Relaxed structures: F-43m BeTe(110) on Pnma SrHfO3(001)

2 cells of BeTe(110) on 1 of SrHfO3(001), with [001] along [100]; the film is strained by +2.4% and +2.1% in the plane and −0.8% along its normal. The learned potential PET-MAD placed the film on the substrate, for up to three pairs of terminations. DFT then relaxed up to 6 Å on each side of the interface, with the rest of the substrate held and the rest of the film rigid, and the same atoms of each slab alone.

The interface (20 Be, 14 Hf, 42 O, 14 Sr and 20 Te atoms), relaxed in r2SCAN+rVV10:
110
Lattice="5.779 0 0 0 8.1463 0 0 0 51.84" pbc="T T F"
O 1.903 0.051 6.621
O 1.902 4.026 6.622
O 5.577 6.112 7.152
Sr 3.018 6.114 7.327
Sr 3.037 2.041 7.484
O 5.605 2.039 7.571
Hf 0.235 4.12 7.583
Hf 0.235 8.103 7.582
O 4.115 4.258 8.739
O 4.116 7.964 8.739
O 1.126 4.311 9.31
O 1.126 7.907 9.309
O 2.74 2.038 10.012
Hf 2.921 0.008 10.384
Sr 0.147 2.038 10.443
Hf 2.921 4.067 10.385
Sr 5.608 6.111 10.43
O 2.985 6.111 10.774
O 4.516 0.291 11.673
O 4.516 3.782 11.673
O 1.627 0.291 12.037
O 1.627 3.782 12.037
O 0.079 6.11 12.902
Hf 0 0 13.295
Sr 3.031 2.037 13.265
Hf 0 4.073 13.295
Sr 2.748 6.11 13.325
O 5.7 2.037 13.688
O 4.152 4.364 14.554
O 4.152 7.855 14.554
O 1.263 4.364 14.917
O 1.263 7.855 14.917
O 2.81 2.037 15.783
Sr 5.638 6.11 16.146
Hf 2.889 0 16.176
Sr 0.141 2.037 16.206
Hf 2.889 4.073 16.176
O 2.969 6.11 16.569
O 4.516 0.291 17.434
O 4.516 3.782 17.434
O 1.627 0.291 17.798
O 1.627 3.782 17.798
O 0.079 6.11 18.664
Sr 3.031 2.037 19.027
Hf 0 0 19.057
Hf 0 4.073 19.057
Sr 2.748 6.11 19.086
O 5.7 2.037 19.449
O 4.152 4.364 20.315
O 4.152 7.855 20.315
O 1.259 4.308 20.697
O 1.261 7.914 20.693
O 2.868 2.035 21.649
Hf 2.9 4.085 21.938
Sr 5.652 6.117 21.903
Hf 2.898 8.128 21.939
Sr 0.115 2.043 21.997
O 2.91 6.107 22.222
O 4.616 0.116 23.118
O 4.627 4.006 23.106
O 1.781 0.147 23.685
O 1.79 3.875 23.694
O 0.112 6.115 24.42
O 5.683 2.041 24.657
Sr 2.946 6.073 24.718
Hf 0.016 0.001 24.783
Sr 3.1 2.002 24.779
Hf 0.016 4.071 24.776
O 4.139 4.036 25.964
O 4.158 7.891 25.97
Te 1.489 0.859 27.348
Be 3.545 3.939 27.323
Be 3.534 7.853 27.321
Te 1.44 4.954 27.359
Be 0.195 0.99 29.366
Te 4.534 3.056 29.36
Be 0.179 5.062 29.392
Te 4.545 7.126 29.388
Te 1.639 1.045 31.326
Be 3.051 3.078 31.312
Te 1.644 5.114 31.331
Be 3.046 7.155 31.32
Be 0.17 1.034 33.291
Te 4.52 3.073 33.29
Be 0.17 5.108 33.291
Te 4.52 7.146 33.29
Te 1.631 1.036 35.269
Be 3.059 3.071 35.27
Te 1.631 5.11 35.269
Be 3.059 7.144 35.27
Be 0.17 1.034 37.249
Te 4.52 3.073 37.248
Be 0.17 5.108 37.249
Te 4.52 7.146 37.248
Te 1.631 1.036 39.227
Be 3.059 3.071 39.228
Te 1.631 5.11 39.227
Be 3.059 7.144 39.228
Be 0.158 1.037 41.184
Te 4.511 3.074 41.199
Be 0.158 5.111 41.184
Te 4.511 7.147 41.199
Te 1.642 1.038 43.161
Be 3.068 3.075 43.219
Te 1.642 5.111 43.161
Be 3.068 7.149 43.219
Be 5.542 1.036 44.641
Be 5.542 5.109 44.641
Te 4.436 3.072 45.251
Te 4.436 7.145 45.251

The strained slab of F-43m BeTe(110) alone (20 Be and 20 Te atoms), relaxed in r2SCAN+rVV10:
40
Lattice="5.779 0 0 0 8.1463 0 0 0 32" pbc="T T F"
Te 1.548 1.027 7.007
Te 1.547 5.1 7.009
Be 2.654 3.064 7.62
Be 2.655 7.136 7.619
Be 0.18 1.03 9.04
Be 0.179 5.103 9.04
Te 4.532 3.066 9.097
Te 4.533 7.139 9.096
Te 1.627 1.028 11.058
Be 3.054 3.064 11.076
Te 1.627 5.101 11.058
Be 3.054 7.137 11.075
Be 0.175 1.025 13.033
Te 4.526 3.063 13.032
Be 0.175 5.098 13.033
Te 4.526 7.136 13.032
Te 1.636 1.027 15.011
Be 3.065 3.061 15.012
Te 1.636 5.1 15.011
Be 3.065 7.135 15.012
Be 0.175 1.025 16.991
Te 4.526 3.063 16.99
Be 0.175 5.098 16.991
Te 4.526 7.136 16.99
Te 1.636 1.027 18.968
Be 3.065 3.061 18.97
Te 1.636 5.1 18.968
Be 3.065 7.135 18.97
Be 0.164 1.028 20.926
Te 4.516 3.064 20.941
Be 0.164 5.101 20.926
Te 4.516 7.137 20.941
Te 1.647 1.028 22.903
Te 1.647 5.102 22.903
Be 3.073 3.066 22.962
Be 3.073 7.139 22.962
Be 5.547 1.026 24.383
Be 5.547 5.099 24.383
Te 4.441 3.062 24.993
Te 4.441 7.135 24.993

The interface (20 Be, 14 Hf, 42 O, 14 Sr and 20 Te atoms), relaxed in r2SCAN+rVV10:
110
Lattice="5.779 0 0 0 8.1463 0 0 0 53.76" pbc="T T F"
O 3.834 0.053 7.317
O 1.865 3.99 7.429
O 0.08 6.12 8.017
Sr 2.809 6.144 8.246
Sr 2.91 2.06 8.347
Hf 0.217 4.112 8.433
Hf 5.471 8.093 8.351
O 5.69 2.034 8.51
O 4.085 4.314 9.536
O 1.469 7.964 9.739
O 4.405 7.778 9.933
O 1.128 4.251 10.159
O 2.846 2.035 10.88
Sr 0.105 2.029 11.247
Hf 2.93 4.072 11.239
Hf 2.866 0.001 11.252
Sr 5.72 6.144 11.262
O 2.874 6.103 11.643
O 4.516 0.291 12.521
O 4.516 3.782 12.521
O 1.627 0.291 12.885
O 1.627 3.782 12.885
O 0.079 6.11 13.75
Hf 0 0 14.143
Sr 3.031 2.037 14.113
Hf 0 4.073 14.143
Sr 2.748 6.11 14.173
O 5.7 2.037 14.536
O 4.152 4.364 15.402
O 4.152 7.855 15.402
O 1.263 4.364 15.765
O 1.263 7.855 15.765
O 2.81 2.037 16.631
Hf 2.889 0 17.024
Hf 2.889 4.073 17.024
Sr 5.638 6.11 16.994
Sr 0.141 2.037 17.054
O 2.969 6.11 17.417
O 4.516 0.291 18.282
O 4.516 3.782 18.282
O 1.627 0.291 18.646
O 1.627 3.782 18.646
O 0.079 6.11 19.512
Hf 0 0 19.905
Sr 3.031 2.037 19.875
Hf 0 4.073 19.905
Sr 2.748 6.11 19.934
O 5.7 2.037 20.297
O 4.152 4.364 21.163
O 4.152 7.855 21.163
O 1.278 4.345 21.515
O 1.31 7.815 21.461
O 2.784 2.016 22.467
Sr 0.132 2.036 22.812
Hf 2.865 4.076 22.805
Sr 5.682 6.042 22.769
Hf 2.874 8.11 22.773
O 3.047 6.113 23.139
O 4.656 3.844 23.816
O 1.277 0.069 24.122
O 1.641 4.024 24.444
O 4.111 0.263 24.471
O 5.571 6.121 25.348
Hf 0.049 0.005 25.613
Hf 5.481 4.041 25.595
O 0.197 2.057 25.681
Sr 2.78 6.029 25.665
Sr 2.726 1.964 25.828
O 3.75 3.97 26.425
O 1.629 7.858 26.958
Be 1.173 7.667 28.402
Te 5.544 5.505 28.605
Te 5.217 1.358 28.651
Be 0.649 3.383 29.131
Be 3.956 5.469 30.528
Te 2.526 7.488 30.519
Te 2.539 3.394 30.575
Be 3.917 1.318 30.665
Te 5.39 5.452 32.537
Be 1.062 7.473 32.514
Te 5.423 1.375 32.573
Be 1.043 3.429 32.561
Be 3.942 1.376 34.517
Te 2.513 3.414 34.515
Be 3.942 5.449 34.517
Te 2.513 7.487 34.515
Te 5.403 1.378 36.494
Be 1.052 3.412 36.496
Te 5.403 5.451 36.494
Be 1.052 7.486 36.496
Be 3.942 1.376 38.475
Te 2.513 3.414 38.473
Be 3.942 5.449 38.475
Te 2.513 7.487 38.473
Te 5.403 1.378 40.452
Be 1.052 3.412 40.453
Te 5.403 5.451 40.452
Be 1.052 7.486 40.453
Be 3.93 1.379 42.409
Te 2.504 3.415 42.424
Be 3.93 5.452 42.409
Te 2.504 7.488 42.424
Te 5.414 1.379 44.387
Be 1.061 3.417 44.445
Te 5.414 5.453 44.387
Be 1.061 7.49 44.445
Be 3.535 1.377 45.866
Be 3.535 5.45 45.866
Te 2.429 3.413 46.476
Te 2.429 7.487 46.476
